Relaxed structures from a DFT study of N on O's site in amorphous In-Ga-Zn oxide (In:Ga:Zn = 2:1:1)

They can include metastable forms and reference structures, such as a clean host or a free molecule. Learned potentials proposed many of the starting structures, and made any amorphous part.

A periodic cell (Ga18In36NO98Zn18, charge +1), relaxed in r2SCAN:
171
Lattice="13.1901 0 0 0 13.1901 0 0 0 13.1901" pbc="T T T"
O 1.965 1.328 0.138
O 12.966 12.945 0.103
In 7.025 2.134 0.226
O 4.325 6.481 0.189
O 1.32 10.324 0.335
O 10.843 1.72 0.435
O 2.783 4.254 0.499
Ga 9.304 4.836 0.506
O 10.056 11.501 0.532
In 5.739 11.603 0.647
Zn 4.714 4.459 0.728
O 11.104 4.898 0.833
In 9.812 9.547 0.785
O 4.75 2.335 1.045
Zn 7.196 7.374 0.999
O 11.845 8.809 1.131
O 4.247 10.14 1.102
Ga 1.866 2.877 1.201
O 0.033 3.15 1.249
O 8.594 3.253 1.325
O 1.941 7.143 1.367
Zn 12.388 1.338 1.46
In 3.874 8.132 1.534
O 8.309 5.89 1.738
In 0.523 11.77 1.715
O 4.449 12.884 1.992
O 7.102 1.058 2.109
Zn 9.792 1.886 2.119
O 8.51 8.56 2.059
O 7.144 11.304 2.19
Ga 5.28 1.278 2.434
O 5.833 7.916 2.487
In 11.982 4.441 2.738
O 5.421 4.668 2.706
In 7.442 4.225 2.841
O 9.758 0.08 2.873
O 13.097 0.336 2.926
O 2.373 2.437 2.896
Zn 6.923 9.538 2.941
Ga 8.012 12.78 2.852
Ga 12.017 9.081 3.009
O 12.256 10.89 2.97
O 1.988 11.251 3.016
O 11.033 2.735 3.335
In 1.653 6.709 3.397
In 9.212 6.976 3.371
O 3.025 8.346 3.424
Ga 3.543 12.104 3.367
O 0.596 4.877 3.724
In 3.748 3.685 3.798
O 13.177 7.929 3.807
O 10.818 5.784 3.899
In 5.334 6.499 3.911
Zn 1.309 1.225 3.988
O 5.082 2.051 4.046
In 11.411 12.602 4.042
O 10.505 8.547 4.077
O 4.653 10.834 4.146
O 3.413 5.707 4.21
O 8.109 3.066 4.426
O 7.449 5.993 4.414
Ga 3.586 9.421 4.727
O 7.498 12.992 4.654
O 2.72 13.136 4.717
O 7.255 9.78 4.843
Zn 1.245 11.547 4.797
Zn 10.116 2.729 5.047
In 11.981 7.025 5.267
Zn 9.244 9.574 5.277
O 10.261 11.23 5.337
In 6.649 1.781 5.382
O 4.68 7.937 5.476
In 6.085 11.621 5.487
O 10.709 0.896 5.582
O 12.899 12.205 5.64
In 0.89 4.088 5.699
O 2.201 10.098 5.71
O 1.031 1.869 5.814
O 3.112 3.39 5.804
Zn 7.831 4.642 5.812
O 12.071 3.505 6.205
O 0.649 6.168 6.259
In 9.158 12.815 6.256
O 5.226 0.278 6.351
Zn 12.414 1.414 6.476
O 6.191 3.666 6.481
In 6.322 8.81 6.476
In 3.069 1 6.55
O 9.302 3.798 6.769
O 12.165 8.714 6.808
In 11.902 10.806 6.815
O 10.858 6.326 6.872
O 7.875 1.188 7.027
Ga 4.436 3.771 7.049
O 5.037 10.432 6.993
N 8.975 8.867 7.103
O 7.561 11.621 7.144
Ga 10.962 4.561 7.217
In 3.72 7.174 7.194
O 7.903 7.795 7.21
Zn 0.435 7.567 7.596
In 2.242 10.553 7.683
O 3.924 5.305 7.902
Zn 10.441 7.879 7.899
O 2.253 8.316 8.018
O 10.412 11.911 7.989
O 2.474 12.693 8.027
O 4.057 2.253 8.052
In 6.395 13.13 8.092
O 5.308 8.018 8.304
O 12.633 1.064 8.363
In 8.233 2.693 8.402
O 0.2 10.879 8.433
In 8.769 10.427 8.613
Zn 0.574 12.855 8.857
O 9.951 1.706 9.04
O 11.411 4.41 8.999
In 5.239 10.046 9.103
Zn 7.184 7.455 9.211
Ga 10.056 13.117 9.363
O 6.569 1.465 9.536
O 10.603 9.317 9.466
O 8.081 4.326 9.556
O 9.082 7.016 9.581
O 0.201 7.835 9.564
O 3.147 10.325 9.573
Ga 4.846 2.223 9.737
In 11.889 2.469 9.656
O 7.176 9.449 9.726
O 5.403 12.096 9.651
O 8.453 12.262 9.726
Zn 4.267 5.468 9.801
Zn 12.498 9.723 9.758
In 3.283 12.456 10.169
In 9.892 5.135 10.323
In 2.259 8.377 10.257
O 5.107 3.876 10.379
O 5.902 6.552 10.553
O 1.232 12.768 10.687
O 3.754 1.227 10.785
Ga 10.025 8.096 10.762
O 3.112 6.551 10.865
O 10.918 0.18 11.011
Ga 12.957 6.736 11.028
In 7.054 12.932 11.124
In 6.869 4.765 11.193
O 11.177 6.718 11.218
O 13.131 2.245 11.368
O 10.658 3.296 11.352
Zn 7.387 9.45 11.707
O 12.274 10.08 11.678
O 0.427 5.215 11.796
O 3.637 8.947 11.816
O 8.295 1.355 11.943
Ga 4.904 7.45 11.897
Ga 0.785 0.756 11.992
Ga 10.071 1.624 11.991
O 8.726 5.369 12.08
O 0.879 7.874 12.058
O 9.178 8.829 12.16
O 6.929 11.184 12.238
In 11.431 11.863 12.335
O 3.628 12.016 12.281
In 12.309 3.79 12.636
O 5.928 0.393 12.78
In 2.164 6.039 12.808
O 6.343 8.234 12.765
In 3.924 0.923 12.852
Ga 3.077 10.393 12.887
Ga 13.174 9.142 13.032
O 6.393 4.079 13.058

A periodic cell (Ga18In36NO98Zn18, charge +1), relaxed in HSE06:
171
Lattice="13.1901 0 0 0 13.1901 0 0 0 13.1901" pbc="T T T"
O 1.986 1.358 0.103
O 12.995 12.945 0.115
In 7.023 2.122 0.222
O 4.326 6.502 0.211
O 1.326 10.34 0.345
O 10.825 1.643 0.45
O 2.78 4.275 0.504
Ga 9.3 4.821 0.499
O 10.061 11.469 0.556
Zn 4.722 4.456 0.728
In 5.74 11.616 0.663
O 11.099 4.87 0.831
In 9.831 9.519 0.764
O 4.722 2.318 1.04
Zn 7.2 7.377 1.005
O 11.85 8.815 1.136
O 4.265 10.131 1.082
Ga 1.873 2.885 1.188
O 0.035 3.146 1.233
O 8.582 3.246 1.315
O 1.938 7.188 1.343
Zn 12.41 1.337 1.45
In 3.871 8.143 1.56
O 8.324 5.878 1.741
In 0.53 11.774 1.735
O 8.528 8.55 2.045
O 4.465 12.869 2.019
O 7.087 1.064 2.107
Zn 9.798 1.877 2.12
O 7.141 11.319 2.197
Ga 5.265 1.281 2.432
O 5.835 7.922 2.492
In 11.973 4.449 2.739
O 5.474 4.633 2.694
In 7.478 4.213 2.849
O 9.749 0.082 2.918
O 13.099 0.341 2.941
O 2.356 2.46 2.89
Zn 6.954 9.543 2.934
Ga 8.003 12.794 2.864
Ga 12.006 9.092 3.014
O 12.26 10.898 2.968
O 1.997 11.267 3.021
O 10.998 2.775 3.342
In 1.639 6.738 3.352
In 9.224 6.976 3.36
O 2.995 8.391 3.425
Ga 3.559 12.09 3.387
O 0.568 4.921 3.722
In 3.748 3.701 3.762
O 13.171 7.945 3.804
O 10.832 5.813 3.887
In 5.365 6.475 3.875
Zn 1.335 1.226 4.005
O 5.047 2.045 4.049
O 3.43 5.739 3.988
O 10.494 8.556 4.067
In 11.424 12.601 4.054
O 4.659 10.826 4.176
O 8.081 3.051 4.439
O 7.461 5.993 4.408
Ga 3.598 9.408 4.748
O 7.481 13.003 4.661
O 2.734 13.121 4.732
O 7.267 9.77 4.84
Zn 1.261 11.514 4.807
Zn 10.083 2.706 5.049
In 12.006 7.018 5.259
Zn 9.256 9.589 5.286
In 6.606 1.78 5.391
O 10.265 11.253 5.354
O 4.671 7.892 5.479
In 6.113 11.608 5.491
O 10.738 0.902 5.601
O 12.906 12.167 5.634
O 3.067 3.609 5.749
In 0.922 4.134 5.69
O 1.108 1.873 5.842
Zn 7.807 4.617 5.816
O 2.24 10.102 5.755
O 12.14 3.528 6.237
O 0.649 6.194 6.254
In 9.171 12.838 6.253
O 5.231 0.254 6.372
O 6.131 3.68 6.434
In 6.329 8.773 6.441
Zn 12.457 1.47 6.492
In 3.062 0.911 6.583
O 9.322 3.798 6.758
O 12.166 8.736 6.803
In 11.892 10.819 6.827
O 10.908 6.327 6.88
O 7.875 1.208 7.01
Ga 4.384 3.807 7.021
O 5.111 10.405 6.976
N 8.967 8.873 7.112
O 7.599 11.647 7.136
Ga 10.982 4.561 7.215
In 3.737 7.195 7.234
O 7.917 7.826 7.21
Zn 0.425 7.566 7.608
In 2.182 10.524 7.725
O 3.916 5.329 7.917
Zn 10.468 7.906 7.864
O 4.006 2.264 7.987
O 2.253 8.303 8.046
O 10.408 11.903 8.008
O 2.467 12.652 8.047
In 6.424 13.115 8.089
O 5.327 8.024 8.299
O 12.655 1.088 8.377
In 8.268 2.672 8.402
O 0.175 10.881 8.455
In 8.762 10.422 8.604
Zn 0.57 12.863 8.879
O 11.374 4.379 9.006
O 9.955 1.676 9.059
In 5.251 10.05 9.071
Zn 7.163 7.463 9.224
Ga 10.042 13.09 9.39
O 6.556 1.458 9.5
O 10.588 9.291 9.467
O 8.085 4.285 9.557
O 9.037 6.982 9.604
O 0.2 7.841 9.579
O 3.164 10.307 9.566
O 5.405 12.087 9.631
Ga 4.833 2.211 9.671
In 11.879 2.46 9.668
O 7.171 9.46 9.724
O 8.434 12.25 9.73
Zn 4.225 5.451 9.829
Zn 12.47 9.721 9.789
In 3.293 12.432 10.174
O 5.106 3.857 10.312
In 9.874 5.118 10.328
In 2.255 8.362 10.276
O 5.868 6.535 10.572
O 3.775 1.207 10.744
Ga 9.994 8.068 10.746
O 1.254 12.782 10.692
O 3.066 6.534 10.882
O 10.9 0.157 11.033
Ga 12.945 6.748 11.043
In 7.043 12.924 11.127
In 6.85 4.745 11.161
O 11.165 6.703 11.191
O 13.118 2.24 11.372
O 10.661 3.28 11.374
Zn 7.391 9.471 11.711
O 12.274 10.122 11.704
O 0.417 5.236 11.822
O 3.625 8.936 11.819
O 8.287 1.338 11.945
Ga 4.912 7.457 11.923
Ga 0.793 0.761 11.992
Ga 10.062 1.613 12.003
O 8.706 5.327 12.074
O 0.855 7.894 12.059
O 9.185 8.833 12.147
O 6.911 11.197 12.25
O 3.62 12.018 12.278
In 11.429 11.886 12.386
In 12.318 3.797 12.63
O 5.921 0.394 12.778
In 3.931 0.935 12.812
In 2.163 6.053 12.821
O 6.365 8.226 12.752
Ga 3.082 10.393 12.889
O 6.358 4.026 12.995
Ga 13.178 9.168 13.039

A periodic cell (Ga18In36NO98Zn18, net moment 1 μB), relaxed in r2SCAN:
171
Lattice="13.1901 0 0 0 13.1901 0 0 0 13.1901" pbc="T T T"
O 1.955 1.375 0.121
O 6.433 4.116 0.052
O 12.966 12.969 0.07
In 7.026 2.145 0.299
O 4.356 6.51 0.252
O 1.284 10.349 0.331
O 10.924 1.826 0.387
O 10.007 11.49 0.437
O 2.825 4.291 0.483
Ga 9.258 4.86 0.545
In 5.699 11.588 0.612
O 11.082 4.955 0.72
In 9.802 9.53 0.696
Zn 4.722 4.501 0.849
Zn 7.122 7.338 0.979
O 4.751 2.317 1.069
O 11.826 8.83 1.1
O 4.214 10.14 1.12
Ga 1.913 2.926 1.197
O 0.093 3.272 1.19
O 8.596 3.291 1.39
O 1.965 7.152 1.455
In 3.876 8.142 1.574
Zn 12.35 1.562 1.654
In 0.567 11.856 1.682
O 8.253 5.894 1.781
O 8.496 8.566 1.969
O 4.438 12.857 2.015
O 7.099 1.036 2.128
Zn 9.751 1.881 2.053
O 7.134 11.309 2.139
Ga 5.276 1.246 2.451
O 5.835 7.899 2.498
In 11.957 4.559 2.587
O 9.766 0.073 2.78
O 5.439 4.648 2.844
Ga 8.013 12.764 2.848
O 13.132 0.358 2.917
O 2.422 2.49 2.892
Ga 12.073 9.11 2.95
Zn 6.906 9.535 2.852
O 12.29 10.923 2.924
In 7.493 4.29 3.034
O 1.994 11.285 3.018
O 11.214 2.694 3.104
In 9.135 7.041 3.362
Ga 3.571 12.074 3.422
In 1.682 6.72 3.475
O 3.16 8.267 3.557
O 0.493 4.974 3.677
O 10.776 5.853 3.756
O 0.009 7.985 3.834
Zn 1.338 1.316 3.979
In 3.792 3.612 3.986
In 5.254 6.522 3.975
O 10.527 8.593 3.989
In 11.421 12.609 3.953
O 5.13 1.956 4.09
O 4.701 10.827 4.211
O 8.316 2.916 4.324
O 3.367 5.622 4.354
O 7.427 6.139 4.498
O 2.706 0.001 4.724
O 7.39 9.754 4.725
O 7.566 12.946 4.666
Zn 10.235 2.74 4.824
Zn 1.273 11.616 4.802
Ga 3.723 9.366 4.876
Zn 9.349 9.668 5.107
In 11.863 7.075 5.201
In 6.773 1.893 5.35
O 10.325 11.29 5.309
O 10.702 0.894 5.47
In 6.214 11.489 5.534
O 0.632 2.103 5.577
In 0.347 4.13 5.604
O 4.862 7.956 5.566
O 2.327 10.232 5.703
O 12.909 12.272 5.661
O 3.165 3.001 5.92
O 11.489 3.734 5.973
O 6.006 3.8 6.207
In 9.177 12.88 6.239
O 5.304 0.108 6.343
O 0.266 6.099 6.304
Zn 12.415 1.098 6.404
Zn 7.365 5.263 6.4
In 6.835 8.574 6.428
In 3.328 0.906 6.558
O 10.42 6.518 6.645
O 12.136 8.722 6.801
In 11.89 10.826 6.812
O 7.852 1.259 7.039
O 8.8 4.15 7.041
N 8.864 9.077 6.951
O 5.418 10.09 7.028
Ga 4.392 3.725 7.103
Ga 10.528 4.755 7.143
O 7.666 11.69 7.189
In 4.212 7.192 7.44
O 6.508 6.772 7.452
Zn 0.519 7.571 7.531
In 2.161 10.518 7.691
Zn 10.377 8.005 7.796
O 2.337 8.255 7.772
O 3.872 5.235 8.003
O 10.433 11.957 7.969
O 2.478 12.722 7.985
O 4.364 2.15 8.107
In 6.419 13.181 8.101
O 12.662 1.114 8.301
O 0.165 10.919 8.415
In 8.223 2.715 8.492
In 8.765 10.467 8.642
O 11.257 4.477 8.838
Zn 0.61 12.921 8.851
O 9.968 1.695 8.963
In 5.269 10.08 9.131
Zn 7.099 7.252 9.315
O 4.594 8.136 9.253
O 10.61 9.307 9.333
Ga 10.092 13.125 9.37
In 11.864 2.561 9.534
O 9.059 7.029 9.453
O 0.364 7.881 9.545
O 6.672 1.42 9.643
O 7.216 9.33 9.629
O 3.071 10.422 9.55
O 5.416 12.114 9.623
Zn 12.559 9.68 9.739
O 8.04 4.255 9.763
O 8.53 12.231 9.814
Ga 4.942 2.176 9.851
Zn 4.212 5.323 9.925
In 2.539 8.305 10.049
In 3.271 12.456 10.18
In 9.86 5.16 10.329
O 5.09 3.786 10.6
O 5.9 6.422 10.649
Ga 10.018 8.098 10.652
O 1.226 12.82 10.679
O 3.769 1.192 10.813
O 10.948 0.212 11.001
O 3.098 6.466 10.972
O 11.215 6.753 11.041
Ga 13.019 6.771 10.991
In 7.109 12.943 11.172
O 13.123 2.278 11.26
O 10.66 3.316 11.257
In 6.857 4.728 11.363
Zn 7.362 9.413 11.637
O 12.242 10.074 11.628
O 0.424 5.211 11.742
Ga 4.854 7.435 11.882
O 3.565 8.918 11.855
Ga 0.749 0.811 11.982
O 8.335 1.358 12.033
Ga 10.11 1.656 11.974
O 9.193 8.866 12.036
O 8.737 5.465 12.123
O 0.826 7.822 12.151
O 6.843 11.14 12.162
In 11.456 11.882 12.323
O 3.627 11.999 12.307
In 12.311 3.787 12.569
O 6.329 8.228 12.721
O 5.94 0.394 12.8
In 3.916 0.909 12.882
In 2.127 6.077 12.858
Ga 3.04 10.367 12.886
Ga 13.156 9.16 12.997

A periodic cell (Ga18In36NO98Zn18, net moment 1 μB), relaxed in HSE06:
171
Lattice="13.1901 0 0 0 13.1901 0 0 0 13.1901" pbc="T T T"
O 6.415 4.079 0.006
O 1.971 1.394 0.1
O 13 12.944 0.062
O 4.353 6.525 0.248
In 7.027 2.133 0.286
O 10.905 1.754 0.402
O 1.293 10.344 0.352
O 2.824 4.3 0.468
Ga 9.25 4.846 0.54
O 10.03 11.45 0.466
In 5.703 11.588 0.621
O 11.075 4.929 0.711
In 9.817 9.498 0.69
Zn 4.724 4.493 0.838
Zn 7.113 7.339 0.985
O 4.748 2.298 1.064
O 11.828 8.834 1.115
O 4.231 10.12 1.091
Ga 1.918 2.934 1.184
O 0.095 3.275 1.174
O 8.577 3.288 1.386
O 1.987 7.136 1.457
In 3.872 8.142 1.584
Zn 12.343 1.589 1.677
In 0.564 11.855 1.695
O 8.256 5.883 1.782
Zn 9.738 1.867 2.045
O 8.505 8.552 1.966
O 4.458 12.849 2.037
O 7.114 1.025 2.11
O 7.128 11.309 2.142
Ga 5.296 1.242 2.442
O 5.825 7.894 2.503
In 11.943 4.573 2.575
O 9.764 0.063 2.808
O 5.45 4.644 2.84
O 13.124 0.359 2.922
O 2.416 2.517 2.886
Zn 6.922 9.53 2.852
O 12.305 10.92 2.943
Ga 8.013 12.757 2.853
In 7.491 4.286 3.03
Ga 12.072 9.11 2.961
O 1.998 11.321 3.022
O 11.195 2.719 3.088
In 9.136 7.031 3.352
Ga 3.575 12.093 3.442
In 1.678 6.723 3.462
O 3.14 8.28 3.554
O 0.46 5.003 3.672
O 10.779 5.87 3.744
O 0.002 7.979 3.839
Zn 1.342 1.336 3.985
In 3.801 3.603 3.981
In 5.258 6.514 3.968
O 10.521 8.585 3.986
In 11.424 12.603 3.961
O 5.162 1.966 4.073
O 4.688 10.841 4.24
O 8.302 2.93 4.329
O 3.375 5.616 4.309
O 7.424 6.141 4.486
O 2.711 0.018 4.739
O 7.387 9.753 4.726
O 7.564 12.939 4.669
Zn 10.231 2.733 4.817
Zn 1.28 11.623 4.813
Ga 3.71 9.37 4.873
Zn 9.353 9.675 5.098
In 11.858 7.077 5.199
O 10.331 11.294 5.324
In 6.776 1.907 5.36
O 10.701 0.888 5.474
In 6.221 11.492 5.535
O 0.604 2.155 5.552
In 0.289 4.158 5.585
O 4.843 7.951 5.56
O 2.329 10.239 5.723
O 12.907 12.274 5.666
O 3.197 2.97 5.902
O 11.455 3.753 5.973
O 6.002 3.794 6.218
In 9.178 12.878 6.23
O 0.244 6.103 6.311
O 5.325 0.104 6.36
Zn 12.42 1.119 6.402
Zn 7.353 5.262 6.4
In 6.821 8.582 6.411
In 3.361 0.895 6.567
O 10.438 6.53 6.657
O 12.139 8.75 6.8
In 11.893 10.849 6.825
O 7.862 1.26 7.035
N 8.84 9.082 6.959
O 5.441 10.093 7.019
Ga 4.384 3.722 7.1
O 8.786 4.166 7.072
Ga 10.513 4.769 7.156
O 7.684 11.687 7.184
O 6.507 6.796 7.434
In 4.209 7.197 7.43
Zn 0.518 7.58 7.536
In 2.147 10.527 7.7
Zn 10.416 8.033 7.79
O 2.339 8.257 7.775
O 3.872 5.245 7.98
O 10.426 11.949 7.984
O 2.489 12.723 7.977
O 4.344 2.157 8.109
In 6.449 13.164 8.104
O 12.679 1.145 8.299
O 0.164 10.929 8.419
In 8.243 2.703 8.492
In 8.762 10.462 8.652
O 11.233 4.455 8.848
Zn 0.633 12.951 8.846
O 9.97 1.678 8.986
In 5.273 10.082 9.109
O 4.6 8.144 9.226
Zn 7.083 7.266 9.312
O 10.598 9.301 9.351
Ga 10.078 13.109 9.386
In 11.857 2.555 9.54
O 9.035 7.005 9.478
O 3.085 10.426 9.531
O 6.673 1.405 9.627
O 0.38 7.897 9.567
O 7.211 9.344 9.632
O 5.421 12.102 9.605
Ga 4.95 2.17 9.837
O 8.058 4.201 9.796
Zn 12.553 9.694 9.758
O 8.51 12.225 9.81
Zn 4.19 5.323 9.916
In 2.559 8.305 10.027
In 3.286 12.45 10.181
In 9.851 5.146 10.34
O 5.097 3.791 10.553
O 5.883 6.422 10.646
Ga 10 8.076 10.65
O 1.257 12.849 10.666
O 3.806 1.174 10.812
O 10.926 0.184 11.018
O 3.082 6.473 10.964
O 11.215 6.742 11.017
Ga 13.019 6.779 11
In 7.105 12.939 11.178
O 13.107 2.266 11.264
O 10.67 3.305 11.279
In 6.847 4.732 11.342
Zn 7.368 9.426 11.647
O 12.254 10.102 11.649
O 0.428 5.215 11.738
O 3.554 8.918 11.835
Ga 4.853 7.442 11.884
Ga 0.759 0.81 11.982
O 8.333 1.342 12.035
Ga 10.11 1.646 11.981
O 9.2 8.861 12.037
O 8.726 5.447 12.123
O 0.793 7.805 12.193
O 6.84 11.151 12.175
O 3.619 11.998 12.305
In 11.454 11.892 12.36
In 12.329 3.794 12.556
O 6.339 8.215 12.705
O 5.938 0.387 12.802
In 3.921 0.904 12.872
In 2.129 6.084 12.853
Ga 3.04 10.363 12.882
Ga 13.157 9.173 13.008

A periodic cell (Ga18In36NO98Zn18, charge -1), relaxed in r2SCAN:
171
Lattice="13.1901 0 0 0 13.1901 0 0 0 13.1901" pbc="T T T"
O 1.95 1.36 0.133
O 6.433 4.114 0.051
O 12.958 12.944 0.051
In 7.024 2.14 0.285
O 4.345 6.513 0.258
O 1.271 10.339 0.327
O 10.93 1.83 0.403
O 9.986 11.513 0.375
O 2.828 4.281 0.459
Ga 9.267 4.867 0.558
In 5.69 11.586 0.602
O 11.091 4.967 0.731
In 9.775 9.564 0.701
Zn 4.721 4.508 0.843
O 4.748 2.316 1.05
Zn 7.134 7.358 0.985
O 11.795 8.854 1.088
O 4.202 10.136 1.114
Ga 1.917 2.926 1.193
O 0.1 3.281 1.193
O 8.592 3.299 1.387
O 1.978 7.128 1.486
In 3.866 8.141 1.598
Zn 12.343 1.596 1.684
In 0.55 11.856 1.673
O 8.274 5.913 1.791
O 8.492 8.58 1.977
O 4.43 12.86 2.006
O 7.091 1.043 2.117
Zn 9.744 1.897 2.062
O 7.146 11.32 2.107
Ga 5.266 1.251 2.438
O 5.833 7.903 2.496
In 11.963 4.601 2.606
O 9.764 0.086 2.767
O 5.442 4.666 2.835
Ga 8.011 12.773 2.84
O 13.127 0.368 2.91
O 2.437 2.489 2.886
Ga 12.044 9.122 2.943
Zn 6.901 9.553 2.858
O 12.272 10.935 2.909
In 7.497 4.311 3.032
O 1.977 11.29 3.008
O 11.21 2.729 3.103
In 9.154 7.069 3.381
Ga 3.559 12.071 3.413
In 1.68 6.725 3.521
O 0.54 4.934 3.643
O 3.16 8.276 3.585
O 10.792 5.878 3.802
O 13.178 7.968 3.768
Zn 1.339 1.315 3.965
In 3.791 3.627 3.984
In 5.272 6.534 3.986
O 10.516 8.627 4.009
In 11.415 12.62 3.958
O 5.135 1.984 4.066
O 4.697 10.84 4.198
O 8.326 2.936 4.315
O 3.387 5.63 4.373
O 7.443 6.136 4.5
O 2.698 0.004 4.706
O 7.35 9.798 4.708
O 7.559 12.977 4.652
Zn 10.24 2.753 4.825
Zn 1.261 11.609 4.8
Ga 3.749 9.376 4.9
In 11.887 7.161 5.246
Zn 9.329 9.691 5.201
In 6.775 1.903 5.321
O 10.312 11.334 5.285
O 10.695 0.916 5.469
In 6.215 11.502 5.531
O 0.677 2.103 5.581
In 0.39 4.14 5.591
O 4.888 7.961 5.573
O 2.342 10.251 5.701
O 12.908 12.286 5.655
O 3.185 3.009 5.928
O 11.55 3.659 6.001
O 6.023 3.81 6.203
O 0.392 6.131 6.211
In 9.168 12.899 6.244
O 5.271 0.134 6.297
Zn 12.411 1.141 6.395
Zn 7.38 5.27 6.412
In 6.861 8.603 6.443
In 3.294 0.914 6.543
O 10.63 6.452 6.748
O 12.328 8.786 6.673
In 11.876 10.811 6.785
O 7.833 1.302 7.024
O 8.839 4.175 7.049
N 8.838 9.054 6.972
O 5.383 10.109 7.013
Ga 4.419 3.721 7.111
Ga 10.601 4.694 7.163
O 7.615 11.781 7.208
In 4.237 7.18 7.44
O 6.497 6.759 7.459
Zn 0.543 7.598 7.494
In 2.139 10.511 7.686
O 2.372 8.253 7.768
Zn 9.928 7.778 7.865
O 10.438 11.978 7.942
O 3.881 5.221 8.017
O 2.471 12.727 7.979
In 6.349 0.055 8.072
O 4.405 2.134 8.107
O 12.694 1.131 8.289
O 0.152 10.922 8.416
In 8.241 2.721 8.481
In 8.761 10.455 8.559
Zn 0.59 12.898 8.842
O 11.275 4.425 8.879
O 9.964 1.67 8.957
In 5.267 10.099 9.113
Zn 7.03 7.29 9.327
O 4.616 8.138 9.254
O 10.587 9.277 9.339
Ga 10.079 13.098 9.374
O 9.001 6.992 9.533
O 0.388 7.864 9.538
O 3.069 10.422 9.541
In 11.867 2.514 9.562
O 7.197 9.337 9.631
O 5.398 12.137 9.609
O 6.682 1.414 9.655
Zn 12.51 9.631 9.679
O 8.053 4.227 9.781
Ga 4.95 2.172 9.866
Zn 4.2 5.316 9.942
O 8.573 12.157 9.859
In 2.552 8.3 10.03
In 3.259 12.458 10.169
In 9.872 5.134 10.351
O 5.095 3.784 10.609
O 5.879 6.415 10.671
Ga 10.027 8.106 10.67
O 1.219 12.821 10.672
O 3.753 1.199 10.809
O 10.971 0.221 10.988
O 3.082 6.463 10.975
O 11.217 6.739 11.032
Ga 13.024 6.761 10.977
In 7.115 12.919 11.15
O 13.132 2.273 11.279
O 10.658 3.293 11.281
In 6.864 4.734 11.365
Zn 7.367 9.407 11.623
O 12.245 10.051 11.599
O 0.423 5.2 11.738
O 3.551 8.914 11.85
Ga 4.847 7.443 11.898
Ga 0.748 0.797 11.99
O 8.343 1.327 12.043
Ga 10.116 1.631 11.995
O 8.742 5.451 12.133
O 9.175 8.822 12.069
O 6.811 11.126 12.145
O 0.802 7.797 12.177
In 11.465 11.855 12.279
O 3.612 11.994 12.301
In 12.312 3.784 12.578
O 6.327 8.232 12.724
O 5.936 0.391 12.777
In 3.91 0.902 12.875
In 2.116 6.08 12.87
Ga 3.026 10.36 12.883
Ga 13.136 9.156 12.988
